Relaxed structures from a DFT study of interstitial Si at the Si core of the basal 30° Shockley partial in SiC (P63mc)

They can include metastable forms and reference structures, such as a clean host or a free molecule. Learned potentials proposed many of the starting structures, and made any amorphous part.

The defect in the dipole's cell (C448Si449, charge +1, net moment 1 μB), relaxed in r2SCAN:
897
Lattice="19.1785 -20.1684 -0.681 18.2296 20.1684 0.7312 0 0 12.3107" pbc="T T T"
Si 11.866 0.265 0.043
C 24.265 -2.802 0.086
Si 20.797 -2.195 0.118
C 15.39 -0.33 0.079
C 17.272 -17.957 0.199
Si 20.837 -17.332 0.202
C 20.892 -5.349 0.241
Si 19.097 -4.728 0.226
C 19.04 -2.832 0.151
Si 15.484 -2.218 0.187
C 15.553 -15.434 0.286
C 20.888 -15.441 0.254
Si 19.115 -14.809 0.264
C 19.141 -12.913 0.293
C 24.502 -12.927 0.321
Si 15.585 -12.287 0.323
Si 20.925 -12.29 0.295
C 15.592 -10.403 0.323
C 20.931 -10.398 0.306
Si 17.368 -9.772 0.302
Si 22.712 -9.765 0.331
C 17.36 -7.879 0.283
C 22.703 -7.861 0.325
Si 15.58 -7.261 0.296
Si 20.914 -7.245 0.286
C 15.559 -5.375 0.268
Si 13.778 -4.755 0.308
Si 24.458 -4.692 0.273
C 13.738 -2.862 0.272
Si 10.248 -2.318 0.335
C 13.805 -12.903 0.359
C 10.257 -10.389 0.42
C 26.288 -10.404 0.397
Si 12.037 -9.773 0.371
C 12.033 -7.892 0.352
Si 10.253 -7.284 0.413
Si 26.286 -7.202 0.421
C 10.249 -5.413 0.418
C 26.285 -5.256 0.412
Si 28.071 -9.771 0.465
C 28.067 -7.854 0.501
Si 8.479 -4.784 0.494
C 8.486 -2.906 0.536
C 31.683 -5.354 0.624
Si 29.904 -4.714 0.583
Si 8.667 0.248 0.593
C 3.224 -2.844 0.673
C 29.945 -2.809 0.673
Si 5.001 -2.221 0.654
Si 31.773 -2.195 0.723
C 5.075 -0.327 0.752
Si 3.328 0.313 0.784
Si 35.429 0.322 0.849
C 31.889 -0.299 0.851
Si 30.157 0.348 0.917
C 3.427 2.203 0.88
Si 7.05 2.787 0.942
C 8.847 2.115 0.991
C 30.204 2.245 1.023
Si 33.744 2.847 0.966
C 7.09 4.685 1.001
Si 5.304 5.337 0.97
Si 7.112 7.858 1.049
Si 28.488 2.983 1.111
C 28.489 4.831 1.146
Si 10.697 5.295 1.125
Si 32.02 5.377 1.064
C 10.69 7.21 1.131
Si 26.709 5.427 1.216
C 26.708 7.3 1.217
Si 12.473 7.849 1.21
Si 28.488 7.908 1.161
C 12.468 9.749 1.224
Si 24.927 10.402 1.22
C 24.93 12.282 1.219
Si 25.019 0.427 1.32
C 24.988 2.292 1.275
Si 23.205 2.887 1.34
C 12.496 4.683 1.258
C 17.863 4.727 1.349
C 23.176 4.765 1.3
Si 16.073 5.35 1.323
Si 21.397 5.382 1.326
C 16.052 7.245 1.284
C 21.382 7.269 1.3
Si 17.827 7.877 1.302
Si 23.152 7.902 1.273
C 17.82 9.765 1.293
C 23.15 9.779 1.259
Si 14.252 10.386 1.269
Si 19.598 10.401 1.291
C 14.26 12.288 1.293
C 19.607 12.293 1.301
Si 12.48 12.916 1.268
Si 17.832 12.914 1.314
Si 23.16 12.91 1.268
C 17.859 14.804 1.349
C 23.177 14.792 1.302
Si 21.414 15.432 1.342
C 14.338 2.19 1.415
C 19.701 2.219 1.407
Si 12.521 2.785 1.351
Si 17.911 2.84 1.413
Si 16.09 15.436 1.355
C 16.141 17.333 1.419
Si 17.931 17.964 1.43
Si 26.998 -1.5 1.487
C 23.337 -0.288 1.487
Si 19.795 0.325 1.514
C 18.008 19.859 1.505
C 18.052 -0.32 1.561
Si 14.446 0.299 1.593
C 19.933 -17.959 1.727
Si 18.17 -17.328 1.746
C 16.388 -2.846 1.726
C 21.728 -2.816 1.689
Si 18.14 -2.209 1.678
Si 23.495 -2.174 1.665
C 12.659 -0.351 1.69
C 18.216 -15.439 1.797
Si 16.448 -14.804 1.825
Si 21.793 -14.816 1.802
C 21.819 -12.916 1.833
Si 18.252 -12.29 1.836
C 18.259 -10.402 1.84
Si 20.037 -9.769 1.841
C 14.693 -7.881 1.844
C 20.028 -7.872 1.826
Si 18.244 -7.253 1.815
C 18.221 -5.364 1.777
C 23.579 -5.33 1.821
Si 16.436 -4.739 1.788
Si 21.776 -4.716 1.775
Si 12.824 -2.234 1.803
C 16.471 -12.913 1.853
Si 12.925 -12.273 1.907
Si 23.606 -12.296 1.857
C 12.927 -10.397 1.902
C 23.609 -10.397 1.876
Si 14.702 -9.771 1.864
Si 25.394 -9.765 1.926
C 25.388 -7.849 1.942
Si 12.912 -7.265 1.879
Si 23.595 -7.236 1.868
C 12.892 -5.379 1.863
Si 11.112 -4.757 1.94
C 11.065 -2.832 1.948
Si 9.365 -9.772 1.968
C 9.362 -7.898 1.957
Si 7.59 -7.274 2.018
C 7.599 -5.4 2.043
Si 27.251 -4.737 2.003
Si 28.99 -7.258 2.062
C 29.023 -5.372 2.095
Si 5.84 -4.749 2.106
Si 7.665 -2.258 2.118
Si 32.597 -4.729 2.187
C 5.877 -2.856 2.167
Si 2.353 -2.208 2.223
C 7.826 -0.367 2.196
C 27.511 -2.95 2.347
C 32.651 -2.828 2.264
Si 29.24 -2.216 2.322
Si 34.451 -2.203 2.287
C 2.423 -0.313 2.3
Si 0.673 0.319 2.325
Si 6.026 0.287 2.281
Si 27.71 0.591 2.336
C 34.531 -0.307 2.379
Si 32.777 0.33 2.418
C 6.126 2.175 2.449
Si 4.345 2.819 2.435
C 29.325 -0.293 2.492
C 32.849 2.219 2.501
C 4.395 4.713 2.493
Si 9.779 2.726 2.62
Si 31.1 2.865 2.565
C 9.79 4.645 2.629
C 31.126 4.751 2.609
Si 8 5.307 2.565
C 8.008 7.22 2.593
C 27.625 2.384 2.684
Si 29.373 5.422 2.68
C 29.377 7.297 2.692
Si 9.793 7.845 2.661
C 9.79 9.751 2.692
Si 25.852 2.929 2.79
C 25.828 4.793 2.775
Si 13.393 5.327 2.799
Si 24.053 5.402 2.824
C 13.375 7.229 2.764
C 18.721 7.255 2.846
C 24.043 7.284 2.808
Si 15.154 7.864 2.812
Si 20.493 7.886 2.839
Si 25.818 7.908 2.764
C 15.147 9.756 2.812
C 20.487 9.771 2.827
C 25.816 9.779 2.75
Si 11.578 10.378 2.758
Si 16.928 10.393 2.831
Si 22.263 10.405 2.804
C 11.588 12.28 2.792
C 16.938 12.289 2.849
C 22.27 12.291 2.809
Si 15.161 12.911 2.843
Si 20.499 12.916 2.841
C 26.126 -0.338 2.864
C 11.605 2.135 2.893
C 22.352 2.23 2.897
Si 15.234 2.824 2.942
Si 20.568 2.851 2.931
C 15.189 4.713 2.863
C 20.526 4.737 2.877
Si 18.741 5.363 2.88
C 15.189 14.804 2.88
C 20.521 14.801 2.875
Si 18.755 15.435 2.898
Si 22.435 0.338 3.011
C 17.033 2.207 2.962
C 18.801 17.329 2.958
C 15.398 -0.334 3.122
C 20.695 -0.31 3.07
Si 17.141 0.312 3.075
C 19.045 -2.833 3.23
Si 20.805 -2.199 3.202
C 17.273 -17.957 3.276
Si 20.839 -17.333 3.278
C 20.888 -15.443 3.331
Si 19.115 -14.809 3.341
C 15.56 -5.376 3.341
C 20.893 -5.355 3.319
Si 19.098 -4.73 3.304
C 13.738 -2.867 3.328
C 24.477 -2.821 3.264
Si 15.485 -2.222 3.251
Si 11.787 0.255 3.291
C 15.554 -15.434 3.363
C 13.807 -12.903 3.436
C 19.141 -12.914 3.37
C 24.499 -12.925 3.398
Si 15.586 -12.287 3.399
Si 20.925 -12.291 3.372
C 15.592 -10.404 3.397
C 20.931 -10.399 3.383
Si 12.037 -9.773 3.447
Si 17.368 -9.773 3.379
Si 22.713 -9.768 3.408
C 12.033 -7.892 3.429
C 17.36 -7.88 3.359
C 22.704 -7.863 3.403
Si 15.58 -7.261 3.373
Si 20.915 -7.248 3.364
Si 13.779 -4.758 3.38
Si 24.482 -4.733 3.368
C 10.257 -10.388 3.498
C 26.288 -10.408 3.475
Si 28.075 -9.783 3.545
Si 10.252 -7.285 3.481
Si 26.286 -7.248 3.506
C 10.247 -5.416 3.488
C 26.287 -5.348 3.496
C 28.074 -7.873 3.58
Si 8.476 -4.79 3.583
C 8.473 -2.917 3.646
Si 10.226 -2.316 3.595
Si 26.275 -2.322 3.56
C 31.702 -5.368 3.708
Si 29.935 -4.73 3.679
C 3.224 -2.844 3.744
Si 5.002 -2.221 3.723
C 30.067 -2.832 3.834
Si 31.829 -2.192 3.847
C 5.084 -0.326 3.796
Si 3.332 0.312 3.841
Si 8.592 0.263 3.842
Si 35.434 0.322 3.93
C 31.892 -0.294 3.962
Si 30.145 0.361 4.039
C 3.429 2.202 3.954
Si 7.036 2.802 4.027
Si 33.746 2.847 4.044
Si 5.299 5.341 4.048
C 8.812 2.138 4.087
C 30.215 2.246 4.113
C 7.082 4.694 4.081
Si 32.022 5.377 4.143
Si 7.111 7.855 4.127
C 10.215 -0.507 4.157
Si 28.488 2.936 4.221
C 28.489 4.805 4.229
Si 10.698 5.295 4.2
C 10.691 7.209 4.208
Si 28.488 7.91 4.239
C 25.014 2.22 4.335
C 12.501 4.687 4.33
Si 26.714 5.42 4.297
C 26.71 7.296 4.294
Si 12.474 7.846 4.29
Si 23.154 7.9 4.35
C 12.47 9.745 4.306
C 23.15 9.777 4.336
Si 14.255 10.382 4.348
Si 24.927 10.403 4.297
C 24.93 12.283 4.295
Si 12.489 12.906 4.346
Si 23.16 12.911 4.343
Si 25.117 0.321 4.447
Si 12.534 2.795 4.422
Si 23.226 2.856 4.411
C 17.862 4.725 4.426
C 23.188 4.745 4.376
Si 16.072 5.348 4.401
Si 21.404 5.372 4.403
C 16.052 7.244 4.362
C 21.386 7.263 4.377
Si 17.827 7.876 4.379
C 17.82 9.764 4.371
Si 19.598 10.399 4.368
C 14.266 12.282 4.373
C 19.607 12.292 4.379
Si 17.833 12.913 4.393
C 17.861 14.803 4.428
C 23.177 14.793 4.375
Si 16.093 15.435 4.435
Si 21.414 15.432 4.417
C 23.368 -0.309 4.54
C 14.353 2.191 4.486
C 19.698 2.216 4.484
Si 17.908 2.837 4.49
C 16.146 17.332 4.5
Si 17.934 17.963 4.509
C 18.034 -0.319 4.639
Si 19.786 0.322 4.59
C 18.011 19.859 4.585
C 12.843 -0.367 4.745
Si 14.53 0.298 4.653
C 19.937 -17.96 4.805
Si 18.172 -17.329 4.824
C 16.377 -2.843 4.803
C 21.732 -2.827 4.758
Si 18.133 -2.209 4.753
Si 23.498 -2.194 4.755
C 18.217 -15.44 4.875
Si 16.449 -14.804 4.903
Si 21.79 -14.813 4.881
C 16.47 -12.912 4.931
C 21.816 -12.916 4.911
Si 18.252 -12.29 4.913
Si 23.604 -12.299 4.936
C 18.258 -10.402 4.918
Si 14.707 -9.776 4.942
Si 20.037 -9.77 4.919
C 14.704 -7.894 4.921
C 20.027 -7.873 4.904
Si 18.242 -7.254 4.893
C 12.926 -5.419 4.94
C 18.218 -5.365 4.853
C 23.58 -5.347 4.905
Si 16.431 -4.738 4.866
Si 21.778 -4.726 4.851
Si 12.868 -2.261 4.876
Si 12.926 -12.272 4.984
C 12.928 -10.395 4.979
C 23.607 -10.402 4.955
Si 9.366 -9.768 5.046
Si 25.392 -9.775 5.009
C 9.365 -7.89 5.035
C 25.384 -7.868 5.027
Si 12.929 -7.285 4.957
Si 23.595 -7.245 4.951
Si 11.152 -4.837 5.014
C 11.164 -3.008 5.017
Si 7.589 -7.276 5.097
Si 28.976 -7.248 5.138
C 7.591 -5.405 5.124
Si 27.209 -4.714 5.053
C 27.238 -2.784 5.083
C 28.993 -5.342 5.171
Si 5.83 -4.755 5.184
C 5.845 -2.869 5.246
Si 7.602 -2.251 5.199
Si 32.608 -4.731 5.271
Si 2.361 -2.208 5.302
Si 29.077 -2.163 5.306
C 7.614 -0.357 5.297
C 32.689 -2.835 5.364
Si 34.468 -2.203 5.378
C 2.443 -0.313 5.377
Si 0.682 0.318 5.404
Si 5.93 0.303 5.372
C 29.186 -0.271 5.533
C 34.545 -0.306 5.46
Si 32.796 0.334 5.496
C 6.101 2.188 5.529
Si 4.335 2.831 5.516
C 32.856 2.223 5.582
Si 31.107 2.87 5.645
C 4.388 4.72 5.571
Si 8.002 5.307 5.642
Si 9.798 2.739 5.688
C 9.796 4.652 5.706
C 31.13 4.755 5.688
C 8.008 7.219 5.671
Si 9.794 7.842 5.74
C 27.598 2.366 5.757
C 25.822 4.79 5.847
Si 29.376 5.426 5.751
C 13.374 7.226 5.845
C 29.379 7.299 5.766
Si 25.818 7.91 5.838
C 9.79 9.747 5.773
C 25.816 9.782 5.826
Si 11.575 10.382 5.836
C 10.243 -0.516 5.897
Si 25.842 2.92 5.858
C 15.187 4.712 5.943
Si 13.391 5.324 5.881
Si 24.051 5.401 5.9
C 18.721 7.255 5.923
C 24.043 7.284 5.884
Si 15.154 7.862 5.891
Si 20.493 7.886 5.915
C 15.147 9.755 5.891
C 20.488 9.77 5.903
Si 16.929 10.392 5.91
Si 22.263 10.405 5.881
C 11.579 12.289 5.869
C 16.939 12.287 5.927
C 22.271 12.293 5.886
Si 15.163 12.909 5.922
Si 20.499 12.916 5.918
C 25.963 -0.302 5.997
C 11.636 2.154 5.953
C 17.029 2.207 6.042
C 22.358 2.226 5.969
Si 15.229 2.823 6.022
Si 20.572 2.849 6.004
C 20.527 4.736 5.953
Si 18.742 5.362 5.956
C 15.196 14.801 5.961
C 20.523 14.802 5.953
Si 18.758 15.436 5.977
C 18.806 17.331 6.038
C 20.7 -0.312 6.136
Si 22.448 0.335 6.074
Si 27.604 0.548 6.123
C 15.387 -0.33 6.231
Si 11.866 0.265 6.197
Si 17.133 0.313 6.169
C 19.043 -2.834 6.301
C 24.431 -2.808 6.341
Si 15.481 -2.219 6.339
Si 20.804 -2.201 6.271
C 17.275 -17.956 6.356
Si 20.838 -17.333 6.358
C 15.554 -15.433 6.443
C 20.888 -15.442 6.41
Si 19.115 -14.809 6.419
C 19.14 -12.914 6.448
C 17.359 -7.88 6.438
Si 20.913 -7.249 6.442
C 15.558 -5.376 6.421
C 20.891 -5.357 6.395
Si 19.097 -4.731 6.379
Si 24.471 -4.711 6.447
C 13.735 -2.863 6.425
Si 26.209 -2.146 6.44
C 13.806 -12.901 6.514
C 24.501 -12.929 6.476
Si 15.586 -12.287 6.478
Si 20.925 -12.292 6.451
C 15.592 -10.403 6.478
C 20.93 -10.4 6.462
Si 12.037 -9.772 6.526
Si 17.368 -9.773 6.457
Si 22.711 -9.769 6.487
C 12.033 -7.892 6.507
C 22.701 -7.867 6.483
Si 15.579 -7.261 6.45
Si 13.777 -4.756 6.462
Si 10.248 -2.318 6.49
C 10.258 -10.388 6.575
C 26.288 -10.41 6.556
Si 28.072 -9.778 6.623
Si 10.253 -7.284 6.568
Si 26.283 -7.234 6.578
C 10.249 -5.413 6.573
C 26.277 -5.323 6.56
Si 8.479 -4.784 6.649
C 28.068 -7.865 6.657
Si 29.911 -4.708 6.743
C 8.486 -2.906 6.691
Si 8.667 0.248 6.748
C 31.685 -5.355 6.781
C 3.224 -2.844 6.829
C 29.966 -2.809 6.83
Si 5.001 -2.221 6.81
Si 31.781 -2.194 6.89
C 5.076 -0.327 6.908
Si 3.329 0.313 6.939
C 31.891 -0.297 7.014
Si 35.434 0.323 7.01
C 3.427 2.203 7.035
Si 30.155 0.345 7.084
C 8.847 2.114 7.146
Si 7.051 2.786 7.098
Si 33.747 2.848 7.125
Si 5.303 5.336 7.126
C 30.205 2.243 7.181
C 7.09 4.684 7.157
Si 32.021 5.379 7.222
Si 7.112 7.854 7.206
Si 28.484 2.977 7.281
C 28.491 4.83 7.301
Si 10.697 5.294 7.282
C 10.69 7.209 7.288
Si 28.489 7.91 7.315
C 24.992 2.259 7.422
C 12.496 4.682 7.414
Si 26.712 5.43 7.367
C 16.052 7.245 7.44
C 26.709 7.303 7.368
Si 12.473 7.849 7.368
Si 23.152 7.902 7.426
C 12.467 9.75 7.384
C 17.82 9.765 7.449
C 23.15 9.779 7.413
Si 14.252 10.386 7.425
Si 19.598 10.4 7.445
Si 24.927 10.403 7.375
C 24.93 12.282 7.374
Si 12.48 12.916 7.423
Si 23.161 12.91 7.423
Si 25.056 0.364 7.528
Si 12.521 2.785 7.506
Si 23.214 2.873 7.49
C 17.861 4.727 7.502
C 23.179 4.757 7.453
Si 16.073 5.35 7.478
Si 21.399 5.378 7.481
C 21.383 7.267 7.455
Si 17.827 7.877 7.456
C 14.259 12.287 7.45
C 19.608 12.292 7.456
Si 17.833 12.914 7.471
C 17.862 14.803 7.507
C 23.177 14.792 7.457
Si 16.094 15.436 7.515
Si 21.414 15.432 7.497
C 23.327 -0.292 7.637
C 14.337 2.189 7.57
C 19.697 2.218 7.556
Si 17.908 2.84 7.565
C 16.153 17.331 7.587
Si 17.938 17.964 7.591
C 18.044 -0.321 7.709
Si 14.445 0.298 7.747
Si 19.785 0.324 7.658
C 18.012 19.859 7.664
C 21.712 -2.822 7.834
Si 18.129 -2.21 7.824
Si 23.475 -2.178 7.821
C 12.659 -0.352 7.845
C 19.934 -17.959 7.884
Si 18.172 -17.327 7.903
C 18.218 -5.367 7.929
Si 16.433 -4.74 7.941
Si 21.771 -4.722 7.927
C 16.38 -2.847 7.876
C 18.217 -15.439 7.953
Si 16.449 -14.804 7.981
Si 21.793 -14.816 7.958
C 16.471 -12.912 8.009
C 21.818 -12.917 7.988
Si 18.252 -12.29 7.991
Si 23.606 -12.298 8.013
C 18.258 -10.402 7.996
C 23.608 -10.4 8.033
Si 14.702 -9.771 8.019
Si 20.036 -9.771 7.996
C 14.693 -7.881 7.999
C 20.026 -7.874 7.981
Si 12.912 -7.265 8.035
Si 18.243 -7.255 7.97
Si 23.592 -7.239 8.027
C 12.892 -5.379 8.018
C 23.573 -5.339 7.981
C 27.211 -2.725 8.005
Si 12.823 -2.234 7.958
Si 12.925 -12.272 8.063
C 12.927 -10.396 8.057
Si 9.365 -9.771 8.123
Si 25.392 -9.768 8.085
C 9.363 -7.897 8.112
C 25.383 -7.856 8.101
Si 11.112 -4.757 8.096
Si 27.191 -4.665 8.099
C 11.064 -2.832 8.103
Si 7.59 -7.274 8.173
Si 28.968 -7.23 8.214
C 7.599 -5.4 8.199
C 28.977 -5.32 8.242
Si 5.84 -4.749 8.262
Si 32.59 -4.725 8.345
C 5.878 -2.856 8.322
Si 7.666 -2.258 8.273
C 32.643 -2.827 8.425
Si 2.356 -2.208 8.381
Si 29.058 -2.157 8.351
Si 34.445 -2.201 8.448
C 7.827 -0.367 8.352
Si 6.027 0.287 8.436
C 2.425 -0.313 8.457
C 34.529 -0.305 8.537
Si 0.675 0.32 8.483
Si 27.624 0.561 8.482
C 29.263 -0.286 8.623
Si 32.774 0.331 8.574
C 6.126 2.174 8.605
Si 4.345 2.819 8.591
C 4.395 4.713 8.649
C 32.849 2.221 8.658
Si 31.098 2.867 8.72
Si 8.001 5.307 8.721
C 8.008 7.22 8.75
C 27.609 2.378 8.838
Si 9.779 2.726 8.776
C 9.791 4.645 8.785
C 31.126 4.753 8.764
Si 29.372 5.423 8.835
C 29.376 7.298 8.847
Si 9.793 7.846 8.818
Si 25.844 2.955 8.923
C 25.827 4.815 8.918
C 13.375 7.23 8.921
Si 25.817 7.91 8.916
C 9.788 9.753 8.85
C 25.816 9.78 8.905
Si 11.571 10.389 8.914
C 11.571 12.298 8.946
C 11.605 2.135 9.049
C 22.337 2.242 9.044
C 15.189 4.713 9.018
C 20.519 4.743 9.031
Si 13.393 5.328 8.955
Si 18.738 5.365 9.034
Si 24.049 5.412 8.975
C 18.719 7.258 9.001
C 24.041 7.291 8.961
Si 15.154 7.865 8.968
Si 20.49 7.89 8.992
C 15.146 9.758 8.969
C 20.486 9.773 8.981
Si 16.927 10.394 8.987
Si 22.263 10.406 8.958
C 16.936 12.291 9.004
C 22.27 12.292 8.964
Si 15.158 12.913 8.999
Si 20.499 12.916 8.996
C 15.185 14.807 9.037
C 20.522 14.801 9.031
C 26.019 -0.228 9.076
Si 22.4 0.35 9.146
C 17.033 2.207 9.116
Si 15.234 2.824 9.097
Si 20.56 2.857 9.08
Si 18.757 15.435 9.055
C 18.805 17.329 9.117
C 20.667 -0.309 9.211
Si 17.139 0.312 9.228
Si 20.767 -2.197 9.335
C 15.397 -0.334 9.277
C 17.273 -17.956 9.432
Si 20.839 -17.333 9.434
C 19.019 -2.836 9.374
C 24.421 -2.781 9.396
Si 15.483 -2.222 9.406
Si 26.211 -2.098 9.398
Si 11.788 0.254 9.447
C 15.554 -15.433 9.519
C 20.889 -15.442 9.488
Si 19.115 -14.809 9.497
C 19.141 -12.914 9.526
Si 20.925 -12.291 9.528
C 20.93 -10.399 9.539
Si 17.368 -9.772 9.534
C 17.36 -7.879 9.515
Si 15.58 -7.261 9.528
Si 20.912 -7.249 9.518
C 15.56 -5.376 9.497
C 20.885 -5.357 9.47
Si 13.779 -4.758 9.535
Si 19.091 -4.731 9.456
Si 24.468 -4.694 9.515
C 13.738 -2.867 9.483
C 13.806 -12.902 9.592
C 24.5 -12.924 9.554
Si 15.586 -12.287 9.554
C 15.592 -10.403 9.553
C 26.288 -10.403 9.633
Si 12.037 -9.772 9.602
Si 22.711 -9.768 9.564
C 12.033 -7.891 9.585
C 22.7 -7.866 9.559
Si 10.253 -7.285 9.636
Si 26.282 -7.213 9.648
C 10.248 -5.415 9.644
C 26.274 -5.297 9.624
C 10.257 -10.386 9.653
Si 28.071 -9.77 9.699
C 28.065 -7.854 9.733
Si 8.477 -4.79 9.738
Si 29.895 -4.698 9.818
C 8.474 -2.917 9.802
Si 10.227 -2.316 9.751
C 31.673 -5.35 9.858
C 3.226 -2.844 9.901
C 29.928 -2.801 9.908
Si 5.003 -2.221 9.879
Si 31.751 -2.187 9.966
C 5.085 -0.326 9.952
Si 3.333 0.312 9.997
Si 8.593 0.262 9.997
C 31.863 -0.292 10.103
Si 35.431 0.322 10.084
C 3.43 2.202 10.11
Si 30.11 0.36 10.163
C 8.812 2.138 10.243
Si 7.036 2.802 10.183
Si 33.745 2.848 10.199
C 7.082 4.695 10.237
Si 5.3 5.342 10.204
C 10.216 -0.507 10.313
C 30.204 2.246 10.26
Si 32.021 5.378 10.297
Si 7.111 7.858 10.284
Si 28.474 2.935 10.362
C 28.484 4.807 10.384
Si 10.699 5.295 10.356
Si 26.712 5.428 10.448
C 10.691 7.211 10.364
C 26.709 7.302 10.449
Si 12.473 7.851 10.445
Si 28.488 7.912 10.394
Si 25.018 0.488 10.503
C 24.963 2.343 10.465
C 12.501 4.687 10.485
C 23.166 4.78 10.529
C 16.051 7.245 10.517
C 21.378 7.275 10.532
Si 17.826 7.878 10.534
Si 23.15 7.904 10.504
C 12.466 9.753 10.46
C 17.819 9.766 10.526
C 23.15 9.781 10.491
Si 14.25 10.389 10.503
Si 19.597 10.401 10.523
Si 24.927 10.404 10.452
C 14.255 12.291 10.528
C 19.607 12.293 10.534
C 24.931 12.283 10.451
Si 12.474 12.922 10.5
Si 17.832 12.915 10.548
Si 23.161 12.911 10.498
C 23.177 14.793 10.53
C 14.355 2.191 10.642
C 19.696 2.219 10.639
Si 12.534 2.795 10.578
Si 17.906 2.838 10.646
Si 23.194 2.906 10.556
C 17.86 4.727 10.582
Si 16.071 5.349 10.556
Si 21.391 5.389 10.557
C 17.859 14.804 10.584
Si 16.089 15.437 10.59
Si 21.415 15.432 10.573
C 23.307 -0.269 10.673
Si 19.778 0.325 10.743
C 16.142 17.332 10.656
Si 17.932 17.964 10.665
C 18.009 19.859 10.741
Si 23.389 -2.163 10.835
C 18.03 -0.319 10.795
Si 14.532 0.298 10.81
C 21.661 -2.821 10.884
Si 18.129 -2.208 10.908
C 12.844 -0.367 10.901
C 19.936 -17.96 10.96
Si 18.172 -17.329 10.979
C 18.217 -15.439 11.03
Si 21.791 -14.811 11.036
Si 18.242 -7.253 11.049
C 18.217 -5.363 11.01
C 23.572 -5.339 11.049
Si 16.43 -4.738 11.022
Si 21.765 -4.719 10.999
C 16.374 -2.842 10.96
C 27.162 -2.708 11.012
Si 12.87 -2.261 11.032
Si 16.448 -14.804 11.058
C 16.47 -12.912 11.087
C 21.818 -12.913 11.066
Si 12.925 -12.271 11.14
Si 18.252 -12.29 11.069
Si 23.607 -12.295 11.091
C 12.928 -10.395 11.135
C 18.258 -10.401 11.074
C 23.61 -10.395 11.111
Si 14.707 -9.776 11.097
Si 20.036 -9.769 11.075
C 14.704 -7.893 11.077
C 20.026 -7.871 11.06
Si 12.929 -7.285 11.112
Si 23.592 -7.234 11.099
C 12.926 -5.418 11.096
Si 9.366 -9.767 11.201
Si 25.394 -9.759 11.163
C 9.366 -7.889 11.191
C 25.388 -7.839 11.178
Si 11.152 -4.837 11.17
Si 27.172 -4.639 11.173
C 11.165 -3.008 11.173
Si 7.589 -7.276 11.253
Si 28.962 -7.222 11.291
C 7.591 -5.404 11.279
C 28.964 -5.306 11.32
Si 5.831 -4.755 11.34
Si 32.59 -4.727 11.417
C 5.846 -2.869 11.402
Si 7.603 -2.251 11.355
Si 29.005 -2.136 11.438
C 32.643 -2.83 11.49
Si 2.361 -2.208 11.457
Si 34.444 -2.201 11.519
C 7.615 -0.357 11.452
C 2.442 -0.313 11.532
Si 5.93 0.303 11.528
C 34.533 -0.306 11.609
Si 0.681 0.318 11.558
Si 32.782 0.332 11.638
C 29.169 -0.255 11.672
C 6.102 2.189 11.685
C 32.85 2.221 11.733
Si 4.335 2.832 11.671
C 4.388 4.721 11.727
Si 9.798 2.739 11.843
Si 31.101 2.867 11.791
C 31.126 4.753 11.841
Si 8.002 5.309 11.797
C 8.008 7.221 11.827
C 27.584 2.373 11.912
C 9.796 4.652 11.861
Si 29.373 5.427 11.903
C 29.377 7.3 11.922
Si 9.793 7.847 11.895
C 9.788 9.755 11.926
C 25.828 -0.092 12.005
Si 25.828 2.948 12
C 25.819 4.81 12.004
Si 13.391 5.324 12.036
C 13.374 7.227 11.998
C 24.04 7.292 12.04
Si 15.153 7.864 12.045
Si 25.817 7.911 11.995
C 15.146 9.758 12.045
C 25.817 9.783 11.983
Si 11.57 10.391 11.991
Si 22.263 10.406 12.037
C 11.568 12.303 12.025
C 22.271 12.294 12.042
Si 25.853 -1.962 12.08
C 10.243 -0.516 12.053
C 11.636 2.154 12.108
C 22.354 2.245 12.127
C 15.187 4.712 12.099
C 20.522 4.742 12.109
Si 18.739 5.365 12.112
Si 24.045 5.413 12.054
C 18.719 7.258 12.078
Si 20.49 7.891 12.071
C 20.487 9.774 12.06
Si 16.927 10.394 12.064
C 16.936 12.29 12.081
Si 15.158 12.913 12.075
Si 20.499 12.917 12.074
C 15.185 14.806 12.112
C 20.523 14.803 12.108
Si 18.757 15.436 12.131
Si 22.429 0.352 12.22
Si 27.573 0.539 12.229
C 17.031 2.207 12.2
Si 15.23 2.823 12.178
Si 20.566 2.856 12.161
C 18.805 17.331 12.192
C 20.693 -0.307 12.297
Si 17.136 0.313 12.329
